Relaxed crystal structures

Tl2Pd3AuSe6 (P-3m1), relaxed in r2SCAN+rVV10:
{"group": "P-3m1", "cell": {"a": 7.53, "c": 5.533}, "sites": [["Tl", "2d", "1/3", "2/3", 0.3529], ["Pd", "3e", 0.5, 0, 0], ["Au", "1a", 0, 0, 0], ["Se", "6i", 0.1746, 0.8254, 0.7673]]}

PdTl (P6/mmm), relaxed in r2SCAN+rVV10:
{"group": "P6/mmm", "cell": {"a": 5.651, "c": 4.609}, "sites": [["Pd", "3f", 0.5, 0, 0], ["Tl", "1a", 0, 0, 0], ["Tl", "2d", "1/3", "2/3", 0.5]]}

Pd5TlSe (P4/mmm), relaxed in r2SCAN+rVV10:
{"group": "P4/mmm", "cell": {"a": 3.949, "c": 7.551}, "sites": [["Tl", "1a", 0, 0, 0], ["Se", "1b", 0, 0, 0.5], ["Pd", "1c", 0.5, 0.5, 0], ["Pd", "4i", 0, 0.5, 0.2844]]}

Pd5TlSe (P4/mmm), relaxed in r2SCAN+rVV10:
{"group": "P4/mmm", "cell": {"a": 4.05, "c": 7.089}, "sites": [["Tl", "1a", 0, 0, 0], ["Se", "1d", 0.5, 0.5, 0.5], ["Pd", "1c", 0.5, 0.5, 0], ["Pd", "4i", 0, 0.5, 0.2845]]}

Pd5Tl2Se2 (P4/mmm), relaxed in r2SCAN+rVV10:
{"group": "P4/mmm", "cell": {"a": 4.073, "c": 10.496}, "sites": [["Tl", "1a", 0, 0, 0], ["Tl", "1b", 0, 0, 0.5], ["Pd", "1c", 0.5, 0.5, 0], ["Pd", "4i", 0, 0.5, 0.1907], ["Se", "2h", 0.5, 0.5, 0.3278]]}

Pd5Tl3Se2 (I4/mmm), relaxed in r2SCAN+rVV10:
{"group": "I4/mmm", "cell": {"a": 4.169, "c": 23.382}, "sites": [["Tl", "2a", 0, 0, 0], ["Pd", "2b", 0, 0, 0.5], ["Pd", "8g", 0, 0.5, 0.0824], ["Se", "4e", 0, 0, 0.3563], ["Tl", "4e", 0, 0, 0.196]]}

Pd4AuTl2Se2 (P4/mmm), relaxed in r2SCAN+rVV10:
{"group": "P4/mmm", "cell": {"a": 4.148, "c": 10.269}, "sites": [["Tl", "1a", 0, 0, 0], ["Tl", "1b", 0, 0, 0.5], ["Au", "1c", 0.5, 0.5, 0], ["Pd", "4i", 0, 0.5, 0.1915], ["Se", "2h", 0.5, 0.5, 0.3336]]}

Pd4AuTl3Se2 (I4/mmm), relaxed in r2SCAN+rVV10:
{"group": "I4/mmm", "cell": {"a": 4.202, "c": 23.282}, "sites": [["Tl", "2a", 0, 0, 0], ["Au", "2b", 0, 0, 0.5], ["Pd", "8g", 0, 0.5, 0.0826], ["Se", "4e", 0, 0, 0.3528], ["Tl", "4e", 0, 0, 0.1961]]}

Pd3AuTl2Se (I4/mmm), relaxed in r2SCAN+rVV10:
{"group": "I4/mmm", "cell": {"a": 4.208, "c": 30.938}, "sites": [["Pd", "4c", 0, 0.5, 0], ["Tl", "4e", 0, 0, 0.0633], ["Au", "4e", 0, 0, 0.4392], ["Pd", "8g", 0, 0.5, 0.1245], ["Se", "4e", 0, 0, 0.3277], ["Tl", "4e", 0, 0, 0.2091]]}

Pd3AuTl2Se (P4/nmm), relaxed in r2SCAN+rVV10:
{"group": "P4/nmm", "origin": 1, "cell": {"a": 4.231, "c": 15.345}, "sites": [["Pd", "2a", 0, 0, 0], ["Tl", "2c", 0, 0.5, 0.1244], ["Au", "2c", 0, 0.5, 0.8768], ["Pd", "4f", 0, 0, 0.2482], ["Se", "2c", 0, 0.5, 0.6557], ["Tl", "2c", 0, 0.5, 0.4174]]}

Pd2AuTl3 (Cmmm), relaxed in r2SCAN+rVV10:
{"group": "Cmmm", "cell": {"a": 5.912, "b": 9.6, "c": 4.663}, "sites": [["Tl", "2a", 0, 0, 0], ["Au", "2b", 0.5, 0, 0], ["Pd", "4e", 0.25, 0.25, 0], ["Tl", "4j", 0, 0.3164, 0.5]]}

Pd3AuTl2Se (R-3m), relaxed in r2SCAN+rVV10:
{"group": "R-3m", "cell": {"a": 5.691, "c": 29.44}, "sites": [["Tl", "3a", 0, 0, 0], ["Tl", "3b", 0, 0, 0.5], ["Tl", "6c", 0, 0, 0.2517], ["Pd", "18h", 0.165, 0.835, 0.0828], ["Se", "6c", 0, 0, 0.3546], ["Au", "6c", 0, 0, 0.1563]]}
